Relaxed crystal structures

SrCaGe (Pnma), relaxed in r2SCANh:
{"group": "Pnma", "cell": {"a": 8.122, "b": 4.95, "c": 9.109}, "sites": [["Sr", "4c", 0.0216, 0.25, 0.1789], ["Ca", "4c", 0.1474, 0.25, 0.5748], ["Ge", "4c", 0.2681, 0.25, 0.8954]]}
